Relaxed surfaces of Mn9Nd7O28 (Pm)

Miller indices refer to the conventional cell with roughly a = 10.1 Å, b = 7.1 Å, c = 7.1 Å, beta = 89.0°. A slab's termination, or an adsorbate's site, needn't be the most stable one. Unless it was free, the lattice is the bulk crystal's, which may come from another functional.

A (110) slab (36 Mn, 28 Nd and 112 O atoms), relaxed in r2SCAN with the first 74 atoms held:
176
Lattice="12.3703 0 0 0.314 14.186 0 0 0 25.9911" pbc="T T F"
O 3.527 4.979 10.801
O 3.684 12.072 10.801
Nd 4.029 0.043 11.233
Nd 4.186 7.136 11.233
Mn 1.029 1.574 11.265
Nd 7.193 1.662 11.292
Nd 10.402 3.415 11.313
Nd 1.299 5.033 11.343
Mn 7.368 5.252 11.321
Nd 10.508 6.945 11.333
Mn 1.186 8.667 11.265
Nd 7.35 8.755 11.292
Nd 10.559 10.508 11.313
Nd 1.456 12.126 11.343
Mn 7.525 12.345 11.321
Nd 10.665 14.038 11.333
Mn 4.837 3.854 11.744
Mn 4.994 10.947 11.744
O 5 1.996 11.888
O 5.157 9.089 11.888
O 11.566 5.147 12.108
O 11.723 12.24 12.108
O 1.834 0.187 12.322
O 11.758 1.587 12.298
O 8.115 3.82 12.341
O 8.215 6.623 12.327
O 1.991 7.28 12.322
O 11.915 8.68 12.298
O 8.272 10.913 12.341
O 8.372 13.716 12.327
O 1.818 2.945 12.379
O 5.807 5.407 12.404
O 1.975 10.038 12.379
O 5.964 12.5 12.404
O 4.086 3.901 13.587
O 4.243 10.994 13.587
O 10.097 0.222 13.796
O 7.666 1.677 13.775
O 10.153 3.049 13.774
O 1.604 5.187 13.807
O 4.069 6.693 13.789
O 10.254 7.315 13.796
O 7.823 8.77 13.775
O 10.31 10.142 13.774
O 1.761 12.28 13.807
O 4.226 13.786 13.789
Mn 2.023 3.367 14.131
Mn 2.18 10.46 14.131
Mn 11.334 1.62 14.191
Nd 5.169 1.707 14.16
Mn 8.331 3.462 14.216
Mn 5.307 5.298 14.24
Mn 2.215 6.982 14.21
Mn 8.429 6.998 14.23
Mn 11.491 8.713 14.191
Nd 5.326 8.8 14.16
Mn 8.488 10.555 14.216
Mn 5.464 12.391 14.24
Mn 2.372 14.075 14.21
Mn 8.586 14.091 14.23
Nd 11.549 5.08 14.347
Nd 11.706 12.173 14.347
O 0.297 2.979 14.533
O 0.454 10.072 14.533
O 0.209 0.223 14.624
O 2.693 1.702 14.63
O 6.498 3.856 14.633
O 0.366 7.316 14.624
O 2.85 8.795 14.63
O 6.655 10.949 14.633
O 9.005 5.202 14.665
O 6.559 6.66 14.674
O 9.162 12.295 14.665
O 6.716 13.753 14.674
O 11.833 1.543 7.945
O 1.913 2.966 7.905
O 11.99 8.636 7.945
O 2.07 10.059 7.905
O 5.725 5.209 8.015
O 8.138 6.517 8.033
O 5.882 12.302 8.015
O 8.295 13.61 8.033
O 1.848 0.207 8.056
Nd 9.33 1.605 8.132
O 8.123 3.782 8.072
O 2.005 7.3 8.056
Nd 9.487 8.698 8.132
O 8.28 10.875 8.072
O 4.407 2.927 8.283
O 4.564 10.02 8.283
Mn 0.116 3.328 8.407
Mn 6.257 3.417 8.41
Nd 3.31 5.007 8.395
Mn 0.273 10.421 8.407
Mn 6.414 10.51 8.41
Nd 3.467 12.1 8.395
Mn 3.012 1.616 8.47
Mn 9.3 5.135 8.527
Mn 6.36 6.86 8.54
Mn 0.219 6.985 8.521
Mn 3.169 8.709 8.47
Mn 9.457 12.228 8.527
Mn 6.517 13.953 8.54
Mn 0.376 14.078 8.521
O 10.59 3.755 8.592
O 10.674 6.522 8.639
O 10.747 10.848 8.592
O 10.831 13.615 8.639
O 4.328 0.186 8.732
O 6.822 1.592 8.663
O 0.79 5.146 8.696
O 4.485 7.279 8.732
O 6.979 8.685 8.663
O 0.947 12.239 8.696
O 2.618 1.627 10.2
O 2.775 8.72 10.2
O 0.217 0.131 10.29
O 9.28 1.643 10.324
O 0.245 3.001 10.345
O 9.002 5.186 10.294
O 6.527 6.677 10.313
O 0.374 7.224 10.29
O 9.437 8.736 10.324
O 0.402 10.094 10.345
O 9.159 12.279 10.294
O 6.684 13.77 10.313
O 6.318 3.878 10.469
O 6.475 10.971 10.469
O 10.837 1.631 15.926
O 10.994 8.724 15.926
O 8.479 0.2 16.006
O 8.507 3.111 16.026
O 2.316 3.869 16.041
O 4.909 5.253 16.032
O 2.403 6.724 16.049
O 8.636 7.293 16.006
O 8.664 10.204 16.026
O 2.473 10.962 16.041
O 5.066 12.346 16.032
O 2.56 13.817 16.049
O 5.174 1.711 16.369
O 5.331 8.804 16.369
O 11.839 5.097 16.669
O 11.996 12.19 16.669
Nd 12.264 0.312 17.112
Mn 0.862 4.006 17.142
Mn 3.365 5.31 17.122
Nd 12.421 7.405 17.112
Mn 1.019 11.099 17.142
Mn 3.522 12.403 17.122
Nd 3.107 1.704 17.183
Mn 9.247 1.657 17.16
Nd 6.313 3.509 17.171
Nd 9.471 5.165 17.167
Nd 6.418 6.957 17.162
Mn 9.404 8.75 17.16
Nd 3.264 8.797 17.183
Nd 6.47 10.602 17.171
Nd 9.628 12.258 17.167
Nd 6.575 14.05 17.162
O 0.92 2.354 17.747
O 1.077 9.447 17.747
O 10.12 0.191 17.95
O 10.277 7.284 17.95
O 7.66 1.61 17.97
O 10.043 2.863 18.029
O 4.065 3.829 17.967
O 4.113 6.71 18.012
O 7.817 8.703 17.97
O 10.2 9.956 18.029
O 4.222 10.922 17.967
O 4.27 13.803 18.012
O 7.484 5.201 18.079
O 1.645 5.258 18.06
O 7.641 12.294 18.079
O 1.802 12.351 18.06

A (110) slab (36 Mn, 28 Nd and 112 O atoms), relaxed in r2SCAN with the first 74 atoms held:
176
Lattice="12.3703 0 0 0.314 14.186 0 0 0 25.8473" pbc="T T F"
O 12.343 3.992 11.174
O 12.5 11.085 11.174
O 5.984 0.313 11.382
O 3.553 1.768 11.361
O 6.04 3.14 11.361
O 9.862 5.278 11.394
O 12.326 6.784 11.375
O 6.141 7.406 11.382
O 3.71 8.861 11.361
O 6.197 10.233 11.361
O 10.019 12.371 11.394
O 12.483 13.877 11.375
Nd 1.056 1.798 11.746
Mn 10.281 3.458 11.718
Nd 1.213 8.891 11.746
Mn 10.438 10.551 11.718
Mn 7.221 1.711 11.778
Mn 4.218 3.553 11.803
Mn 1.194 5.389 11.827
Mn 4.316 7.089 11.817
Mn 10.472 7.073 11.796
Mn 7.378 8.804 11.778
Mn 4.375 10.646 11.803
Mn 1.351 12.482 11.827
Mn 4.473 14.182 11.817
Mn 10.629 14.166 11.796
Nd 7.436 5.171 11.934
Nd 7.593 12.264 11.934
O 8.555 3.07 12.12
O 8.712 10.163 12.12
O 8.466 0.314 12.211
O 10.95 1.793 12.217
O 2.385 3.947 12.219
O 8.623 7.407 12.211
O 11.107 8.886 12.217
O 2.542 11.04 12.219
O 4.892 5.293 12.251
O 2.446 6.751 12.26
O 5.049 12.386 12.251
O 2.603 13.844 12.26
O 6.705 1.706 13.587
O 6.862 8.799 13.587
O 4.366 0.348 13.675
O 4.406 3.177 13.676
O 0.717 5.335 13.67
O 10.692 6.82 13.69
O 4.523 7.441 13.675
O 4.563 10.269 13.676
O 0.874 12.428 13.67
O 10.849 13.913 13.69
O 10.467 4.033 13.832
O 10.624 11.126 13.832
O 1.041 1.84 13.953
O 1.198 8.933 13.953
O 7.671 5.161 14.215
O 7.828 12.254 14.215
Nd 8.173 0.225 14.646
Nd 8.33 7.318 14.646
Nd 2.125 0.035 14.746
Mn 5.173 1.756 14.678
Nd 11.337 1.845 14.706
Nd 2.176 3.597 14.727
Mn 11.512 5.434 14.735
Nd 2.282 7.127 14.746
Mn 5.33 8.849 14.678
Nd 11.494 8.938 14.706
Nd 2.333 10.69 14.727
Mn 11.669 12.527 14.735
Nd 5.443 5.215 14.757
Nd 5.6 12.308 14.757
Mn 8.981 4.036 15.158
Mn 9.138 11.129 15.158
O 9.144 2.178 15.301
O 9.301 9.271 15.301
O 10.603 1.331 7.703
O 10.76 8.424 7.704
O 5.18 1.748 7.941
O 5.337 8.841 7.941
O 8.549 0.235 7.992
O 8.528 3.09 8.037
O 4.864 5.314 8.014
O 8.706 7.328 7.992
O 8.685 10.183 8.037
O 5.021 12.407 8.014
O 2.389 6.86 8.088
O 2.546 13.953 8.088
O 2.194 4 8.182
O 2.351 11.093 8.182
O 11.921 4.924 8.482
O 12.078 12.017 8.482
Nd 12.333 0.055 8.814
Nd 3.157 1.796 8.798
Nd 12.49 7.148 8.814
Nd 3.314 8.889 8.798
Mn 9.184 1.647 8.879
Nd 6.225 3.491 8.889
Nd 9.619 5.08 8.942
Mn 3.308 5.446 8.926
Nd 6.324 7.056 8.89
Mn 9.341 8.74 8.879
Nd 6.382 10.584 8.889
Nd 9.776 12.173 8.942
Mn 3.465 12.539 8.926
Nd 6.481 14.149 8.89
Mn 0.784 3.988 9.32
Mn 0.941 11.081 9.32
O 0.844 2.134 9.418
O 1.001 9.227 9.418
O 7.489 5.245 9.666
O 7.646 12.338 9.666
O 7.59 1.664 9.94
O 7.747 8.757 9.94
O 10.13 0.276 9.987
O 10.115 3.017 10
O 4.014 3.917 9.998
O 1.64 5.46 10.03
O 4.12 6.777 9.981
O 10.287 7.369 9.987
O 10.272 10.11 9.999
O 4.171 11.01 9.998
O 1.797 12.553 10.03
O 4.277 13.87 9.981
O 5.958 0.352 15.634
O 6.115 7.445 15.634
O 3.496 1.789 15.734
O 12.305 3.975 15.739
O 3.321 5.33 15.729
O 12.39 6.82 15.658
O 3.653 8.882 15.734
O 12.462 11.067 15.739
O 3.478 12.423 15.729
O 12.547 13.913 15.658
O 5.954 3.135 15.762
O 9.969 5.581 15.756
O 6.111 10.228 15.762
O 10.126 12.674 15.756
O 8.204 4.056 17.049
O 8.361 11.149 17.049
O 11.769 1.893 17.244
O 11.926 8.986 17.244
O 8.238 6.916 17.348
O 8.395 14.009 17.348
O 1.891 0.443 17.401
Mn 6.202 3.513 17.449
O 2.048 7.536 17.401
Mn 6.359 10.606 17.449
Mn 3.225 1.805 17.51
O 1.923 3.223 17.454
Mn 12.408 3.722 17.513
O 5.762 5.35 17.45
Mn 3.382 8.898 17.51
O 2.08 10.316 17.454
Mn 12.565 10.815 17.513
O 5.919 12.443 17.45
Mn 12.322 0.046 17.561
Mn 6.194 0.141 17.605
Mn 12.479 7.139 17.561
Mn 6.351 7.234 17.606
Nd 9.292 1.933 17.719
Mn 9.514 5.51 17.661
Nd 9.449 9.026 17.719
Mn 9.671 12.603 17.661
Nd 3.248 5.39 17.921
Nd 3.405 12.483 17.921
O 4.444 3.2 17.975
O 0.701 5.386 18.015
O 4.601 10.293 17.975
O 0.858 12.479 18.015
O 4.353 0.47 18.073
O 6.849 1.932 18.079
O 10.672 4.041 18.098
O 10.705 6.904 18.14
O 4.51 7.563 18.073
O 7.006 9.025 18.079
O 10.829 11.134 18.098
O 10.862 13.997 18.14

A (101) slab (36 Mn, 28 Nd and 112 O atoms), relaxed in r2SCAN with the first 72 atoms held:
176
Lattice="7.1331 0 0 0 24.3798 0 0 0 25.9924" pbc="T T F"
O 3.567 8.566 11.347
O 3.567 20.756 11.347
O 2.157 11.007 11.372
O 4.976 11.007 11.372
O 2.157 23.197 11.372
O 4.976 23.197 11.372
O 1.402 4.884 11.457
O 5.731 4.884 11.457
O 1.402 17.073 11.457
O 5.731 17.073 11.457
O 0 2.468 11.679
O 0 14.658 11.679
Mn 3.567 0.04 11.843
Mn 1.775 9.17 11.783
Mn 5.358 9.17 11.783
Mn 3.567 12.229 11.843
Mn 1.775 21.36 11.783
Mn 5.358 21.36 11.783
Mn 1.787 3.076 11.945
Mn 5.346 3.076 11.945
Mn 0 6.129 11.872
Nd 3.567 6.144 11.881
Nd 0 12.027 11.945
Mn 1.787 15.266 11.945
Mn 5.346 15.266 11.945
Mn 0 18.319 11.872
Nd 3.567 18.334 11.881
Nd 0 24.217 11.945
O 0 9.695 12.118
O 0 21.885 12.118
O 3.567 3.671 12.269
O 1.417 7.365 12.257
O 5.716 7.365 12.257
O 3.567 15.861 12.269
O 1.417 19.555 12.257
O 5.716 19.555 12.257
O 2.149 1.236 12.352
O 4.984 1.236 12.352
O 2.149 13.426 12.352
O 4.984 13.426 12.352
O 2.248 9.439 13.64
O 4.885 9.439 13.64
O 2.248 21.629 13.64
O 4.885 21.629 13.64
O 1.436 3.333 13.794
O 5.697 3.333 13.794
O 0 5.791 13.761
O 3.567 11.811 13.765
O 1.436 15.523 13.794
O 5.697 15.523 13.794
O 0 17.981 13.761
O 3.567 24.001 13.765
O 3.567 6.303 14.108
O 3.567 18.493 14.108
O 0 11.864 14.217
O 0 24.054 14.217
Mn 3.567 10.171 14.649
Mn 3.567 22.361 14.649
Nd 1.755 1.038 14.794
Nd 5.378 1.038 14.794
Mn 0 4.169 14.816
Nd 3.567 4.196 14.827
Nd 1.728 7.4 14.768
Nd 5.405 7.4 14.768
Nd 1.755 13.228 14.794
Nd 5.378 13.228 14.794
Mn 0 16.359 14.816
Nd 3.567 16.386 14.827
Nd 1.728 19.59 14.768
Nd 5.405 19.59 14.768
Mn 0 10.62 15.614
Mn 0 22.81 15.614
O 2.428 1.219 7.866
O 4.705 1.219 7.866
O 2.428 13.409 7.866
O 4.705 13.409 7.866
O 3.567 10.313 8.04
O 3.567 22.502 8.04
O 1.428 7.259 8.057
O 5.705 7.259 8.057
O 0 9.901 8.117
O 1.428 19.449 8.057
O 5.705 19.449 8.057
O 0 22.091 8.117
O 3.567 3.665 8.268
O 3.567 15.855 8.269
O 0 3.496 8.427
O 0 15.686 8.427
Nd 3.567 8.188 8.817
Nd 3.567 20.378 8.817
Mn 3.567 2.027 8.897
Nd 1.697 5.084 8.911
Nd 5.436 5.084 8.911
Mn 0 8.148 8.929
Nd 1.772 11.234 8.902
Nd 5.361 11.234 8.902
Mn 3.567 14.217 8.897
Nd 1.697 17.274 8.911
Nd 5.436 17.274 8.911
Mn 0 20.338 8.929
Nd 1.772 23.424 8.902
Nd 5.361 23.424 8.902
O 3.567 6.035 9.647
O 3.567 18.226 9.647
O 0 0.585 9.674
O 0 12.775 9.674
Mn 0 2.387 9.772
Mn 0 14.577 9.772
O 0 6.477 10.044
O 1.464 8.977 9.979
O 5.669 8.977 9.979
O 0 18.667 10.044
O 1.464 21.167 9.979
O 5.669 21.167 9.979
O 3.567 0.517 10.074
O 1.879 2.725 10.086
O 5.254 2.725 10.086
O 3.567 12.707 10.074
O 1.879 14.915 10.086
O 5.254 14.915 10.086
O 0 2.518 15.736
O 3.567 8.653 15.731
O 0 14.708 15.736
O 3.567 20.843 15.731
O 3.567 2.065 15.764
O 1.42 5.027 15.791
O 5.713 5.027 15.791
O 0 8.61 15.828
O 1.925 10.957 15.832
O 5.208 10.957 15.832
O 3.567 14.255 15.764
O 1.42 17.217 15.791
O 5.713 17.217 15.791
O 0 20.8 15.828
O 1.925 23.147 15.832
O 5.208 23.147 15.832
O 3.567 4.601 17.359
O 3.567 16.791 17.359
O 1.439 0.908 17.484
O 5.694 0.908 17.484
O 2.126 6.999 17.482
O 5.007 6.999 17.482
O 1.439 13.098 17.484
O 5.694 13.098 17.484
O 2.126 19.189 17.482
O 5.007 19.189 17.482
Mn 1.704 5.154 17.56
Mn 5.429 5.154 17.56
O 0 10.73 17.632
Mn 1.704 17.344 17.56
Mn 5.429 17.344 17.56
O 0 22.92 17.632
Mn 0 2.195 17.704
Mn 3.567 8.302 17.71
Mn 1.88 11.23 17.712
Mn 5.253 11.23 17.712
Mn 0 14.385 17.704
Mn 3.567 20.492 17.71
Mn 1.88 23.42 17.712
Mn 5.253 23.42 17.712
Nd 3.567 2.152 17.976
Nd 0 8.249 18.03
Nd 3.567 14.342 17.976
Nd 0 20.438 18.03
O 0 5.741 18.052
O 0 17.931 18.052
O 1.419 3.432 18.161
O 5.714 3.432 18.161
O 3.567 11.841 18.188
O 1.419 15.622 18.161
O 5.714 15.622 18.161
O 3.567 24.031 18.188
O 2.164 9.478 18.274
O 4.969 9.478 18.274
O 2.164 21.668 18.274
O 4.969 21.668 18.274

A (010) slab (36 Mn, 28 Nd and 112 O atoms), relaxed in r2SCAN with the first 62 atoms held:
176
Lattice="10.1066 0 0 0.3843 14.1843 0 0 0 28.3837" pbc="T T F"
O 1.336 3.955 11.551
O 1.528 11.047 11.551
Mn 7.585 1.665 11.715
Nd 2.531 1.753 11.736
Mn 2.723 5.342 11.704
Nd 2.723 8.845 11.736
Mn 7.777 8.758 11.715
Mn 2.915 12.434 11.704
Nd 7.882 5.123 11.763
Nd 8.074 12.215 11.763
O 6.334 0.274 12.087
O 6.393 3.101 12.074
O 3.909 3.894 12.088
O 4.007 6.697 12.054
O 6.526 7.366 12.087
O 6.585 10.193 12.074
O 4.101 10.986 12.088
O 4.199 13.789 12.054
Nd 10.003 0.135 13.491
O 8.207 1.632 13.491
O 4.349 1.729 13.491
O 1.086 2.077 13.491
Mn 5.163 3.507 13.491
Mn 0.886 3.938 13.491
O 9.389 5.077 13.491
O 5.987 5.24 13.491
O 2.073 5.48 13.491
Mn 5.282 7.042 13.491
Nd 10.195 7.227 13.491
O 8.399 8.724 13.491
O 4.541 8.821 13.491
O 1.278 9.169 13.491
Mn 5.355 10.599 13.491
Mn 1.079 11.03 13.491
O 9.582 12.169 13.491
O 6.18 12.332 13.491
O 2.265 12.572 13.491
Mn 5.474 14.134 13.491
O 6.334 0.274 14.894
O 6.393 3.101 14.908
O 3.909 3.894 14.893
O 4.007 6.697 14.927
O 6.526 7.366 14.894
O 6.585 10.193 14.908
O 4.101 10.986 14.893
O 4.199 13.789 14.927
Nd 2.531 1.753 15.246
Nd 7.882 5.123 15.219
Nd 2.723 8.845 15.246
Nd 8.074 12.215 15.219
Mn 7.585 1.665 15.266
Mn 2.723 5.342 15.277
Mn 7.777 8.758 15.266
Mn 2.915 12.434 15.277
O 1.336 3.955 15.43
O 1.528 11.047 15.43
O 8.839 0.262 15.648
O 1.463 6.744 15.64
O 9.031 7.354 15.648
O 1.656 13.836 15.64
O 8.884 3.019 15.738
O 9.076 10.111 15.738
O 6.592 0.321 7.793
O 6.698 3.138 7.784
O 3.624 3.864 7.763
O 3.72 6.65 7.841
O 6.784 7.413 7.793
O 6.89 10.23 7.784
O 3.816 10.956 7.763
O 3.912 13.742 7.841
Nd 2.167 1.713 8.11
Nd 8.131 5.274 8.106
Nd 2.359 8.805 8.11
Nd 8.324 12.367 8.106
Mn 7.604 1.691 8.363
Mn 2.703 5.269 8.384
Mn 7.796 8.783 8.363
Mn 2.895 12.361 8.384
O 9.041 3.059 8.548
O 9.233 10.151 8.548
O 8.913 0.358 8.617
O 1.366 6.602 8.581
O 9.106 7.45 8.617
O 1.558 13.694 8.581
O 1.378 3.884 8.737
O 1.57 10.976 8.737
Nd 5.177 3.488 9.61
Nd 5.369 10.58 9.61
O 3.663 1.753 9.745
Nd 5.267 7.028 9.672
O 3.856 8.845 9.745
Nd 5.459 14.12 9.672
O 6.673 5.231 9.768
O 6.865 12.324 9.768
O 0.786 1.696 9.995
O 6.771 1.678 9.954
Mn 10.144 3.444 9.95
O 9.527 5.248 9.971
O 3.505 5.265 9.984
Mn 0.194 7.025 9.955
O 0.978 8.788 9.995
O 6.964 8.77 9.954
Mn 10.336 10.536 9.95
O 9.719 12.34 9.971
O 3.697 12.357 9.984
Mn 0.386 14.117 9.955
O 8.832 3.006 11.22
O 9.024 10.098 11.22
O 8.826 0.257 11.37
O 1.476 6.727 11.38
O 9.019 7.35 11.37
O 1.668 13.819 11.38
Nd 5.339 7.049 16.94
Nd 5.531 14.141 16.94
O 0.77 1.726 17.028
O 6.876 1.698 17.031
Mn 10.128 3.438 16.986
Nd 5.179 3.49 16.975
O 9.563 5.242 17.049
O 3.431 5.315 17.043
Mn 0.195 7.027 17.015
O 0.962 8.818 17.028
O 7.068 8.79 17.031
Mn 10.321 10.53 16.986
Nd 5.371 10.582 16.975
O 9.755 12.334 17.049
O 3.623 12.407 17.043
Mn 0.387 14.119 17.015
O 3.762 1.736 17.131
O 6.612 5.207 17.104
O 3.954 8.828 17.131
O 6.804 12.299 17.104
O 1.413 3.865 18.34
O 1.605 10.957 18.34
O 8.886 0.239 18.449
O 9.078 7.331 18.449
O 1.416 6.751 18.469
O 1.609 13.843 18.469
O 9.1 3.123 18.586
O 9.292 10.215 18.586
Mn 2.623 5.308 18.785
Mn 2.815 12.4 18.785
Mn 7.699 1.629 18.873
Mn 7.891 8.721 18.873
O 6.366 0.257 19.087
Nd 2.618 1.762 19.051
Nd 7.728 5.18 19.071
O 6.559 7.349 19.087
Nd 2.81 8.854 19.051
Nd 7.92 12.272 19.071
O 6.518 3.104 19.184
O 3.841 3.867 19.162
O 6.71 10.196 19.184
O 4.033 10.959 19.162
O 3.762 6.666 19.359
O 3.954 13.758 19.359
Mn 0.425 3.911 19.944
Mn 0.617 11.003 19.944
Mn 5.185 3.479 20.376
O 1.74 5.087 20.433
Mn 5.282 7.033 20.383
Mn 5.377 10.571 20.376
O 1.932 12.179 20.433
Mn 5.475 14.125 20.383
Nd 10.034 0.143 20.475
O 0.924 2.3 20.532
Nd 10.226 7.235 20.475
O 1.116 9.393 20.532
O 8.164 1.371 20.563
O 8.357 8.463 20.563
O 4.554 1.731 20.661
O 9.354 5.03 20.685
O 5.789 5.24 20.65
O 4.746 8.823 20.661
O 9.546 12.122 20.685
O 5.981 12.333 20.65

A (001) slab (18 Mn, 14 Nd and 56 O atoms), relaxed in r2SCAN with the first 38 atoms held:
88
Lattice="7.1331 0 0 0 10.1066 0 0 0 30.3258" pbc="T T F"
O 1.94 1.528 12.063
O 5.194 1.528 12.063
Nd 1.728 8.074 13.231
Nd 5.405 8.074 13.231
O 0 9.582 13.185
O 0 6.18 13.348
O 3.567 6.798 13.332
O 3.567 9.745 13.346
O 3.567 3.587 13.367
Mn 1.787 2.915 13.45
Mn 5.346 2.915 13.45
O 0 2.265 13.588
O 1.436 4.199 14.805
O 5.697 4.199 14.805
O 2.149 1.656 14.852
O 4.984 1.656 14.852
Mn 3.567 0.386 15.134
Mn 0 5.474 15.15
Nd 3.567 5.502 15.143
Nd 0 0.281 15.335
O 1.403 6.718 15.474
O 5.73 6.718 15.474
O 2.157 9.224 15.462
O 4.976 9.224 15.462
O 0 8.591 16.832
O 3.567 1.164 16.941
O 0 4.733 16.929
O 3.567 7.224 16.863
Mn 1.775 7.969 16.866
Mn 5.358 7.969 16.866
Nd 1.755 2.915 16.954
Nd 5.378 2.915 16.954
O 3.567 4.176 16.961
O 0 1.47 17.278
O 2.248 9.268 18.219
O 4.885 9.268 18.219
O 1.417 6.777 18.301
O 5.716 6.777 18.301
O 2.103 1.418 7.905
O 5.03 1.418 7.905
Nd 0 10.095 8.22
Mn 3.567 0.391 8.361
O 2.206 9.11 8.528
O 4.927 9.11 8.528
O 0 8.193 9.494
O 3.567 4.074 9.665
Nd 1.758 2.827 9.807
Nd 5.375 2.827 9.807
O 0 4.424 9.906
O 3.567 7.263 9.871
Mn 1.872 7.997 9.908
Mn 5.261 7.997 9.908
O 3.567 1.138 10.005
O 0 1.179 10.127
O 1.429 6.626 11.189
O 5.704 6.626 11.189
O 2.214 9.196 11.19
O 4.919 9.196 11.19
Nd 3.567 5.416 11.45
Mn 3.567 0.295 11.637
Mn 0 5.314 11.564
Mn 0 1.086 12.011
O 1.428 4.113 12.022
O 5.705 4.113 12.022
Mn 0 5.605 18.61
Mn 3.567 0.321 18.675
Nd 3.567 5.623 18.696
O 1.43 4.328 19.005
O 5.703 4.328 19.005
Mn 0 1.02 19.125
O 1.96 1.667 19.202
O 5.173 1.667 19.202
O 0 6.424 20.307
Mn 1.688 3.235 20.39
Mn 5.445 3.235 20.39
Nd 1.745 8.306 20.417
Nd 5.388 8.306 20.417
O 3.567 9.735 20.413
O 0 9.779 20.391
O 0 2.566 20.519
O 3.567 3.725 20.516
O 3.567 6.828 20.591
O 1.428 4.372 21.762
O 5.705 4.372 21.762
Mn 0 5.785 21.973
Nd 3.567 5.433 22.26
O 1.4 6.812 22.454
O 5.733 6.812 22.454
